Relaxed structures from a DFT study of a neutral P atom on Si's site in clean Si(001)-2×1, with its top two layers of Ge

They can include metastable forms and reference structures, such as a clean host or a free molecule. Learned potentials proposed many of the starting structures, and made any amorphous part.

A slab (Ge32H32PSi191, net moment 1 μB), relaxed in r2SCAN+rVV10 with the first 64 atoms held:
256
Lattice="15.3748 0 0 0 15.3748 0 0 0 32.5" pbc="T T F"
H 1.133 1.922 6
H 2.711 1.922 6
H 4.977 1.922 6
H 6.554 1.922 6
H 8.82 1.922 6
H 10.398 1.922 6
H 12.664 1.922 6
H 14.242 1.922 6
H 1.133 5.766 6
H 2.711 5.766 6
H 4.977 5.766 6
H 6.554 5.766 6
H 8.82 5.766 6
H 10.398 5.766 6
H 12.664 5.766 6
H 14.242 5.766 6
H 1.133 9.609 6
H 2.711 9.609 6
H 4.977 9.609 6
H 6.554 9.609 6
H 8.82 9.609 6
H 10.398 9.609 6
H 12.664 9.609 6
H 14.242 9.609 6
H 1.133 13.453 6
H 2.711 13.453 6
H 4.977 13.453 6
H 6.554 13.453 6
H 8.82 13.453 6
H 10.398 13.453 6
H 12.664 13.453 6
H 14.242 13.453 6
Si 0 1.922 6.968
Si 3.844 1.922 6.968
Si 7.687 1.922 6.968
Si 11.531 1.922 6.968
Si 0 5.766 6.968
Si 3.844 5.766 6.968
Si 7.687 5.766 6.968
Si 11.531 5.766 6.968
Si 0 9.609 6.968
Si 3.844 9.609 6.968
Si 7.687 9.609 6.968
Si 11.531 9.609 6.968
Si 0 13.453 6.968
Si 3.844 13.453 6.968
Si 7.687 13.453 6.968
Si 11.531 13.453 6.968
Si 0 0 8.327
Si 3.844 0 8.327
Si 7.687 0 8.327
Si 11.531 0 8.327
Si 0 3.844 8.327
Si 3.844 3.844 8.327
Si 7.687 3.844 8.327
Si 11.531 3.844 8.327
Si 0 7.687 8.327
Si 3.844 7.687 8.327
Si 7.687 7.687 8.327
Si 11.531 7.687 8.327
Si 0 11.531 8.327
Si 3.844 11.531 8.327
Si 7.687 11.531 8.327
Si 11.531 11.531 8.327
Si 1.922 0 9.681
Si 5.765 0 9.687
Si 9.609 0 9.682
Si 13.453 -0.001 9.687
Si 1.922 3.844 9.681
Si 5.766 3.843 9.687
Si 9.609 3.843 9.682
Si 13.453 3.843 9.687
Si 1.922 7.688 9.681
Si 5.765 7.688 9.687
Si 9.609 7.688 9.682
Si 13.453 7.688 9.687
Si 1.922 11.531 9.681
Si 5.766 11.531 9.687
Si 9.609 11.531 9.681
Si 13.453 11.532 9.687
Si 1.921 1.922 11.037
Si 5.766 1.921 11.048
Si 9.61 1.921 11.038
Si 13.453 1.921 11.047
Si 1.921 5.766 11.037
Si 5.766 5.766 11.047
Si 9.61 5.766 11.037
Si 13.453 5.766 11.047
Si 1.921 9.61 11.038
Si 5.766 9.61 11.047
Si 9.61 9.61 11.038
Si 13.453 9.61 11.047
Si 1.922 13.453 11.037
Si 5.766 13.453 11.048
Si 9.609 13.453 11.038
Si 13.453 13.453 11.05
Si 0.005 1.92 12.401
Si 3.837 1.922 12.4
Si 7.693 1.92 12.402
Si 11.526 1.921 12.402
Si 0.006 5.766 12.401
Si 3.838 5.766 12.399
Si 7.693 5.765 12.4
Si 11.526 5.766 12.401
Si 0.005 9.61 12.401
Si 3.838 9.611 12.4
Si 7.693 9.61 12.402
Si 11.526 9.611 12.401
Si 0.008 13.453 12.403
Si 3.837 13.453 12.401
Si 7.694 13.452 12.402
Si 11.524 13.453 12.404
Si 0.01 0 13.763
Si 3.834 0 13.759
Si 7.699 -0.001 13.762
Si 11.524 0 13.762
Si 0.005 3.843 13.758
Si 3.831 3.844 13.758
Si 7.695 3.843 13.758
Si 11.521 3.844 13.759
Si 0.01 7.688 13.76
Si 3.836 7.688 13.758
Si 7.701 7.687 13.759
Si 11.527 7.689 13.759
Si 0.009 11.53 13.762
Si 3.832 11.531 13.761
Si 7.695 11.531 13.762
Si 11.52 11.531 13.763
Si 1.924 0 15.141
Si 9.612 0.001 15.142
Si 1.917 3.842 15.135
Si 5.762 3.843 15.097
Si 9.607 3.843 15.136
Si 13.451 3.843 15.1
Si 1.924 7.689 15.135
Si 5.768 7.689 15.096
Si 9.615 7.689 15.136
Si 13.456 7.689 15.102
Si 1.921 11.528 15.142
Si 5.763 11.533 15.101
Si 9.606 11.53 15.142
Si 13.452 11.534 15.101
Si 5.765 15.373 15.098
Si 13.455 15.371 15.103
Si 5.764 1.92 16.446
Si 13.449 1.919 16.449
Si 5.767 5.767 16.446
Si 5.769 9.609 16.45
Si 1.919 1.924 16.507
Si 9.608 1.926 16.509
Si 1.914 5.766 16.498
Si 9.619 5.766 16.498
Si 13.452 5.765 16.452
Si 1.925 9.605 16.511
Si 9.612 9.606 16.51
Si 13.455 9.614 16.451
Si 1.918 13.451 16.507
Si 5.764 13.455 16.453
Si 9.614 13.453 16.507
Si 13.452 13.451 16.461
Si 3.875 1.919 17.836
Si 7.651 1.92 17.838
Si 11.558 1.924 17.839
Si 15.341 1.916 17.835
Si 3.867 5.764 17.823
Si 7.666 5.771 17.823
Si 11.561 5.762 17.841
Si 15.346 5.77 17.839
Si 3.881 9.611 17.841
Si 7.658 9.61 17.841
Si 11.565 9.616 17.838
Si 15.348 9.61 17.84
Si 3.867 13.45 17.838
Si 11.558 13.447 17.849
Si 15.348 13.449 17.848
Si 7.662 13.458 17.832
Si 3.867 -0.001 19.195
Si 7.64 0 19.198
Si 11.557 0.002 19.196
Si 15.317 0 19.204
Si 11.58 3.84 19.205
Si 15.325 3.841 19.185
Si 3.882 3.851 19.19
Si 7.67 3.855 19.183
Si 3.869 7.676 19.19
Si 7.658 7.678 19.198
Si 11.572 7.692 19.186
Si 15.313 7.692 19.202
Si 3.898 11.53 19.203
Si 7.67 11.538 19.187
Si 11.582 11.527 19.216
Si 15.345 11.525 19.208
Si 9.598 0.004 20.48
Si 1.915 3.827 20.452
Si 9.615 3.845 20.479
Si 1.908 7.702 20.465
Si 9.62 7.707 20.469
Si 1.938 11.525 20.483
Si 9.616 11.529 20.489
Si 1.906 15.372 20.477
Si 5.748 0.004 20.625
Si 13.43 0.001 20.643
Si 13.465 3.85 20.649
Si 5.784 3.854 20.613
Si 5.756 7.68 20.624
Si 5.796 11.526 20.62
Si 13.432 7.687 20.651
Si 13.472 11.517 20.657
Si 1.92 5.758 21.75
Si 1.914 1.923 21.809
Si 9.604 1.925 21.816
Si 9.649 5.78 21.772
Si 1.93 9.606 21.829
Si 9.638 9.61 21.821
Si 1.924 13.451 21.813
Si 9.613 13.458 21.812
Si 5.775 1.93 22.015
Si 13.442 1.925 22.026
P 5.79 5.762 21.961
Si 13.426 5.767 22.038
Si 5.805 9.609 22.022
Si 5.784 13.451 22.016
Si 13.447 13.451 22.019
Si 13.427 9.597 22.052
Ge 3.791 2.056 23.332
Ge 3.788 5.644 23.273
Ge 0.08 5.882 23.328
Ge 7.788 5.933 23.31
Ge 3.827 9.788 23.348
Ge 3.798 13.331 23.346
Ge 0.054 1.772 23.369
Ge 7.739 1.764 23.365
Ge 11.46 2.062 23.368
Ge 11.425 5.707 23.368
Ge 7.775 9.449 23.361
Ge 0.057 9.451 23.368
Ge 11.437 9.669 23.384
Ge 11.473 13.311 23.363
Ge 0.057 13.569 23.353
Ge 7.761 13.564 23.362
Ge 2.874 0.006 24.192
Ge 1.01 3.832 24.17
Ge 8.645 3.835 24.155
Ge 2.935 7.724 24.156
Ge 0.977 11.512 24.192
Ge 8.695 11.509 24.199
Ge 10.556 15.37 24.194
Ge 10.676 7.682 24.579
Ge 3.41 3.861 25.005
Ge 10.994 3.877 25.017
Ge 0.578 7.65 25.032
Ge 11.051 11.508 25.033
Ge 3.347 11.554 25.043
Ge 0.513 15.355 25.044
Ge 8.134 7.68 25.071
Ge 8.189 15.355 25.051

A slab (Ge32H32PSi191, net moment 1 μB), relaxed in r2SCAN+rVV10 with the first 64 atoms held:
256
Lattice="15.3748 0 0 0 15.3748 0 0 0 32.5" pbc="T T F"
H 1.133 1.922 6
H 2.711 1.922 6
H 4.977 1.922 6
H 6.554 1.922 6
H 8.82 1.922 6
H 10.398 1.922 6
H 12.664 1.922 6
H 14.242 1.922 6
H 1.133 5.766 6
H 2.711 5.766 6
H 4.977 5.766 6
H 6.554 5.766 6
H 8.82 5.766 6
H 10.398 5.766 6
H 12.664 5.766 6
H 14.242 5.766 6
H 1.133 9.609 6
H 2.711 9.609 6
H 4.977 9.609 6
H 6.554 9.609 6
H 8.82 9.609 6
H 10.398 9.609 6
H 12.664 9.609 6
H 14.242 9.609 6
H 1.133 13.453 6
H 2.711 13.453 6
H 4.977 13.453 6
H 6.554 13.453 6
H 8.82 13.453 6
H 10.398 13.453 6
H 12.664 13.453 6
H 14.242 13.453 6
Si 0 1.922 6.968
Si 3.844 1.922 6.968
Si 7.687 1.922 6.968
Si 11.531 1.922 6.968
Si 0 5.766 6.968
Si 3.844 5.766 6.968
Si 7.687 5.766 6.968
Si 11.531 5.766 6.968
Si 0 9.609 6.968
Si 3.844 9.609 6.968
Si 7.687 9.609 6.968
Si 11.531 9.609 6.968
Si 0 13.453 6.968
Si 3.844 13.453 6.968
Si 7.687 13.453 6.968
Si 11.531 13.453 6.968
Si 0 0 8.327
Si 3.844 0 8.327
Si 7.687 0 8.327
Si 11.531 0 8.327
Si 0 3.844 8.327
Si 3.844 3.844 8.327
Si 7.687 3.844 8.327
Si 11.531 3.844 8.327
Si 0 7.687 8.327
Si 3.844 7.687 8.327
Si 7.687 7.687 8.327
Si 11.531 7.687 8.327
Si 0 11.531 8.327
Si 3.844 11.531 8.327
Si 7.687 11.531 8.327
Si 11.531 11.531 8.327
Si 1.921 0 9.682
Si 5.765 0 9.687
Si 9.61 0 9.682
Si 13.453 0 9.69
Si 1.922 3.844 9.681
Si 5.766 3.843 9.686
Si 9.61 3.844 9.681
Si 13.453 3.844 9.687
Si 1.922 7.687 9.681
Si 5.765 7.687 9.686
Si 9.609 7.687 9.682
Si 13.453 7.687 9.687
Si 1.922 11.531 9.681
Si 5.766 11.531 9.686
Si 9.61 11.531 9.681
Si 13.453 11.531 9.687
Si 1.92 1.923 11.037
Si 5.765 1.922 11.047
Si 9.61 1.922 11.038
Si 1.921 5.766 11.037
Si 5.766 5.765 11.046
Si 9.61 5.766 11.037
Si 13.453 5.766 11.048
Si 1.921 9.609 11.037
Si 5.766 9.609 11.046
Si 9.61 9.609 11.037
Si 13.453 9.609 11.048
Si 1.92 13.452 11.037
Si 5.765 13.452 11.047
Si 9.61 13.452 11.038
Si 13.453 1.924 11.05
Si 13.453 13.45 11.05
Si 0.007 1.924 12.404
Si 3.836 1.923 12.399
Si 7.694 1.921 12.4
Si 11.524 1.925 12.404
Si 0.006 5.766 12.402
Si 3.838 5.765 12.399
Si 7.693 5.764 12.399
Si 11.526 5.766 12.402
Si 0.006 9.609 12.402
Si 3.838 9.61 12.399
Si 7.694 9.61 12.4
Si 11.526 9.61 12.402
Si 0.007 13.45 12.404
Si 3.836 13.453 12.399
Si 7.694 13.453 12.4
Si 11.525 13.45 12.404
Si 0.008 0 13.759
Si 3.833 0 13.755
Si 7.699 -0.001 13.759
Si 11.526 0 13.758
Si 0.008 3.847 13.765
Si 3.831 3.845 13.759
Si 7.696 3.843 13.759
Si 11.519 3.848 13.766
Si 0.01 7.687 13.762
Si 3.836 7.688 13.756
Si 7.701 7.687 13.757
Si 11.527 7.688 13.761
Si 0.009 11.527 13.765
Si 3.831 11.531 13.759
Si 7.696 11.531 13.759
Si 11.519 11.528 13.766
Si 1.922 0 15.133
Si 5.765 0 15.092
Si 9.614 0 15.134
Si 13.454 0 15.102
Si 1.923 3.848 15.144
Si 5.763 3.838 15.095
Si 9.602 3.847 15.144
Si 13.451 3.844 15.104
Si 1.927 7.687 15.136
Si 5.768 7.687 15.093
Si 9.613 7.687 15.137
Si 13.456 7.687 15.104
Si 1.924 11.527 15.144
Si 5.763 11.537 15.095
Si 9.603 11.528 15.144
Si 13.451 11.531 15.104
Si 5.763 1.918 16.447
Si 5.769 5.764 16.441
Si 5.769 9.611 16.44
Si 5.763 13.457 16.447
Si 1.916 1.92 16.502
Si 9.613 1.92 16.503
Si 13.45 1.922 16.454
Si 1.924 5.775 16.513
Si 9.613 5.774 16.512
Si 13.453 5.766 16.456
Si 1.924 9.599 16.513
Si 9.613 9.6 16.512
Si 13.454 9.61 16.455
Si 1.917 13.454 16.502
Si 9.613 13.454 16.502
Si 13.45 13.453 16.455
Si 3.866 1.917 17.829
Si 7.66 1.913 17.826
Si 11.557 1.925 17.842
Si 15.345 1.92 17.839
Si 3.888 5.753 17.839
Si 7.651 5.758 17.839
Si 11.56 5.762 17.846
Si 15.349 5.768 17.843
Si 3.888 9.62 17.839
Si 7.65 9.617 17.838
Si 11.562 9.613 17.844
Si 15.349 9.608 17.842
Si 11.557 13.449 17.843
Si 3.866 13.457 17.829
Si 7.66 13.462 17.826
Si 15.345 13.456 17.839
Si 3.865 -0.001 19.192
Si 7.639 0 19.195
Si 11.556 0.001 19.195
Si 15.316 0 19.204
Si 3.89 3.832 19.195
Si 7.673 3.83 19.183
Si 11.578 3.842 19.211
Si 15.339 3.842 19.195
Si 3.888 7.687 19.191
Si 7.648 7.688 19.2
Si 11.558 7.688 19.193
Si 15.327 7.688 19.203
Si 3.89 11.54 19.195
Si 7.672 11.544 19.182
Si 11.579 11.532 19.21
Si 15.34 11.533 19.195
Si 1.905 0 20.476
Si 9.597 0.003 20.476
Si 1.928 3.841 20.47
Si 9.615 3.853 20.487
Si 1.924 7.688 20.485
Si 9.606 7.69 20.501
Si 1.928 11.534 20.47
Si 9.614 11.525 20.485
Si 13.428 0.001 20.642
Si 5.792 3.849 20.603
Si 13.47 3.851 20.646
P 5.762 7.685 20.607
Si 5.792 11.522 20.604
Si 13.471 11.525 20.646
Si 5.745 15.373 20.622
Si 13.434 7.688 20.652
Si 1.918 1.923 21.809
Si 9.605 1.923 21.811
Si 1.926 5.761 21.801
Si 9.651 5.769 21.819
Si 1.926 9.614 21.802
Si 9.65 9.611 21.822
Si 1.919 13.452 21.81
Si 9.607 13.456 21.805
Si 5.777 1.927 22.008
Si 13.442 1.926 22.021
Si 5.808 5.773 21.992
Si 13.43 5.766 22.037
Si 5.808 9.597 21.993
Si 13.431 9.611 22.037
Si 5.778 13.444 22.006
Si 13.443 13.45 22.02
Ge 3.795 2.054 23.335
Ge 3.809 5.654 23.309
Ge 0.062 5.901 23.344
Ge 7.784 5.955 23.338
Ge 7.781 9.402 23.345
Ge 0.061 9.472 23.345
Ge 3.809 9.718 23.308
Ge 3.797 13.319 23.336
Ge 0.054 1.79 23.358
Ge 7.743 1.784 23.359
Ge 11.463 2.072 23.362
Ge 11.453 5.713 23.378
Ge 11.454 9.67 23.379
Ge 11.462 13.31 23.358
Ge 0.054 13.583 23.358
Ge 7.749 13.575 23.351
Ge 2.877 -0.001 24.184
Ge 10.553 0.003 24.178
Ge 0.996 3.848 24.177
Ge 8.658 3.859 24.153
Ge 2.887 7.686 24.194
Ge 0.997 11.525 24.178
Ge 8.658 11.499 24.152
Ge 10.755 7.691 24.608
Ge 0.516 -0.001 25.039
Ge 3.38 3.857 25.007
Ge 11.009 3.881 25.018
Ge 0.522 7.686 25.039
Ge 3.381 11.515 25.007
Ge 11.009 11.503 25.019
Ge 8.189 15.364 25.041
Ge 8.22 7.677 25.089

A slab (Ge32H32PSi191, net moment 1 μB), relaxed in r2SCAN+rVV10 with the first 64 atoms held:
256
Lattice="15.3748 0 0 0 15.3748 0 0 0 32.5" pbc="T T F"
H 1.133 1.922 6
H 2.711 1.922 6
H 4.977 1.922 6
H 6.554 1.922 6
H 8.82 1.922 6
H 10.398 1.922 6
H 12.664 1.922 6
H 14.242 1.922 6
H 1.133 5.766 6
H 2.711 5.766 6
H 4.977 5.766 6
H 6.554 5.766 6
H 8.82 5.766 6
H 10.398 5.766 6
H 12.664 5.766 6
H 14.242 5.766 6
H 1.133 9.609 6
H 2.711 9.609 6
H 4.977 9.609 6
H 6.554 9.609 6
H 8.82 9.609 6
H 10.398 9.609 6
H 12.664 9.609 6
H 14.242 9.609 6
H 1.133 13.453 6
H 2.711 13.453 6
H 4.977 13.453 6
H 6.554 13.453 6
H 8.82 13.453 6
H 10.398 13.453 6
H 12.664 13.453 6
H 14.242 13.453 6
Si 0 1.922 6.968
Si 3.844 1.922 6.968
Si 7.687 1.922 6.968
Si 11.531 1.922 6.968
Si 0 5.766 6.968
Si 3.844 5.766 6.968
Si 7.687 5.766 6.968
Si 11.531 5.766 6.968
Si 0 9.609 6.968
Si 3.844 9.609 6.968
Si 7.687 9.609 6.968
Si 11.531 9.609 6.968
Si 0 13.453 6.968
Si 3.844 13.453 6.968
Si 7.687 13.453 6.968
Si 11.531 13.453 6.968
Si 0 0 8.327
Si 3.844 0 8.327
Si 7.687 0 8.327
Si 11.531 0 8.327
Si 0 3.844 8.327
Si 3.844 3.844 8.327
Si 7.687 3.844 8.327
Si 11.531 3.844 8.327
Si 0 7.687 8.327
Si 3.844 7.687 8.327
Si 7.687 7.687 8.327
Si 11.531 7.687 8.327
Si 0 11.531 8.327
Si 3.844 11.531 8.327
Si 7.687 11.531 8.327
Si 11.531 11.531 8.327
Si 1.923 0.002 9.684
Si 5.765 0 9.686
Si 9.609 0 9.681
Si 13.452 0.002 9.689
Si 1.922 3.844 9.682
Si 5.766 3.843 9.686
Si 9.609 3.843 9.681
Si 13.453 3.844 9.687
Si 1.922 7.687 9.682
Si 5.765 7.688 9.685
Si 9.609 7.688 9.68
Si 13.452 7.687 9.687
Si 1.923 11.529 9.683
Si 5.765 11.531 9.686
Si 9.61 11.531 9.681
Si 13.452 11.529 9.688
Si 1.924 1.926 11.042
Si 5.764 1.922 11.046
Si 9.61 1.922 11.037
Si 1.921 5.766 11.038
Si 5.765 5.766 11.044
Si 9.611 5.766 11.035
Si 13.454 5.766 11.047
Si 1.924 9.605 11.042
Si 5.765 9.609 11.046
Si 9.611 9.609 11.037
Si 1.921 13.452 11.037
Si 5.765 13.453 11.046
Si 9.61 13.453 11.037
Si 13.454 13.453 11.046
Si 13.45 1.925 11.051
Si 13.451 9.606 11.051
Si 0.005 1.922 12.402
Si 3.843 1.927 12.408
Si 7.693 1.916 12.396
Si 11.521 1.926 12.408
Si 0.005 5.766 12.401
Si 3.84 5.766 12.4
Si 7.693 5.766 12.395
Si 11.525 5.766 12.401
Si 0.006 9.608 12.402
Si 3.843 9.605 12.407
Si 7.693 9.614 12.396
Si 11.521 9.606 12.408
Si 0.005 13.452 12.4
Si 3.837 13.452 12.398
Si 7.693 13.452 12.398
Si 11.527 13.453 12.399
Si 7.694 3.842 13.749
Si 7.699 7.689 13.75
Si 0.009 -0.001 13.759
Si 3.833 -0.001 13.756
Si 11.527 -0.001 13.759
Si 0.006 3.845 13.759
Si 3.835 3.855 13.769
Si 11.519 3.854 13.769
Si 0.011 7.686 13.76
Si 3.841 7.679 13.769
Si 11.524 7.679 13.769
Si 0.007 11.53 13.759
Si 3.832 11.531 13.76
Si 7.694 11.532 13.758
Si 11.523 11.532 13.76
Si 7.698 15.373 13.758
Si 13.456 -0.001 15.102
Si 1.918 3.842 15.138
Si 5.779 3.837 15.107
Si 9.59 3.834 15.141
Si 13.452 3.843 15.104
Si 1.925 7.69 15.139
Si 5.785 7.697 15.107
Si 9.598 7.698 15.142
Si 13.457 7.69 15.106
Si 1.918 11.531 15.136
Si 5.763 11.534 15.097
Si 9.607 11.535 15.133
Si 13.452 11.531 15.101
Si 1.923 15.373 15.135
Si 5.764 15.37 15.092
Si 9.614 15.369 15.132
Si 5.756 1.912 16.448
Si 5.761 13.454 16.449
Si 1.918 1.919 16.501
Si 9.617 1.913 16.502
Si 13.453 1.921 16.453
Si 1.926 5.766 16.498
Si 5.775 5.768 16.461
Si 9.603 5.766 16.507
Si 13.445 5.766 16.451
Si 1.921 9.611 16.505
Si 5.763 9.617 16.456
Si 9.62 9.618 16.505
Si 13.456 9.612 16.456
Si 1.92 13.452 16.501
Si 9.612 13.452 16.503
Si 13.453 13.451 16.453
Si 3.864 1.92 17.835
Si 7.659 1.925 17.812
Si 11.561 1.924 17.84
Si 15.348 1.92 17.839
P 7.663 5.77 17.829
Si 15.348 5.769 17.841
Si 3.868 9.614 17.839
Si 7.667 9.602 17.824
Si 11.563 9.615 17.844
Si 15.35 9.607 17.842
Si 11.559 13.445 17.837
Si 3.867 13.451 17.833
Si 7.658 13.456 17.825
Si 15.349 13.451 17.835
Si 3.873 5.765 17.854
Si 11.553 5.765 17.86
Si 7.637 0.005 19.196
Si 3.889 3.838 19.199
Si 11.583 3.84 19.209
Si 15.343 3.845 19.192
Si 7.667 3.853 19.174
Si 3.868 7.693 19.198
Si 7.652 7.676 19.2
Si 11.565 7.693 19.201
Si 15.319 7.686 19.205
Si 3.898 11.535 19.2
Si 7.668 11.532 19.191
Si 11.58 11.533 19.211
Si 15.346 11.531 19.196
Si 3.871 15.372 19.191
Si 11.559 15.371 19.187
Si 15.323 15.371 19.196
Si 1.91 -0.001 20.471
Si 9.6 -0.001 20.464
Si 1.927 3.848 20.475
Si 9.615 3.882 20.474
Si 1.907 7.685 20.479
Si 9.613 7.667 20.485
Si 1.934 11.531 20.473
Si 9.616 11.524 20.485
Si 5.749 0 20.628
Si 5.785 3.867 20.617
Si 13.476 3.852 20.644
Si 5.745 7.667 20.629
Si 13.436 7.684 20.649
Si 5.793 11.53 20.624
Si 13.475 11.523 20.642
Si 13.434 15.371 20.628
Si 1.918 1.922 21.801
Si 9.588 1.931 21.773
Si 1.925 5.765 21.815
Si 9.634 5.771 21.844
Si 1.924 9.61 21.808
Si 9.616 9.601 21.809
Si 1.928 13.453 21.807
Si 9.612 13.459 21.808
Si 5.791 1.929 21.994
Si 13.445 1.919 22.004
Si 5.797 5.76 22.028
Si 13.427 5.765 22.038
Si 5.808 9.609 22
Si 13.428 9.607 22.031
Si 5.787 13.451 22.007
Si 13.453 13.452 22.012
Ge 0.053 1.791 23.344
Ge 7.759 1.812 23.346
Ge 3.797 2.064 23.322
Ge 11.452 2.062 23.316
Ge 3.8 5.628 23.343
Ge 0.052 9.471 23.347
Ge 3.809 9.729 23.32
Ge 3.804 13.312 23.339
Ge 0.063 13.587 23.35
Ge 11.454 5.697 23.384
Ge 0.052 5.907 23.351
Ge 7.767 5.939 23.38
Ge 7.768 9.44 23.362
Ge 11.438 9.644 23.352
Ge 11.48 13.302 23.357
Ge 7.758 13.579 23.36
Ge 2.891 0 24.166
Ge 0.977 3.849 24.178
Ge 8.698 3.868 24.181
Ge 2.887 7.685 24.185
Ge 0.985 11.524 24.176
Ge 8.692 11.513 24.167
Ge 10.548 15.367 24.158
Ge 10.752 7.679 24.611
Ge 0.529 0.006 25.028
Ge 8.194 0.012 25.027
Ge 3.344 3.837 25.026
Ge 11.055 3.844 25.016
Ge 0.521 7.691 25.04
Ge 3.357 11.516 25.016
Ge 11.045 11.483 24.998
Ge 8.219 7.696 25.088
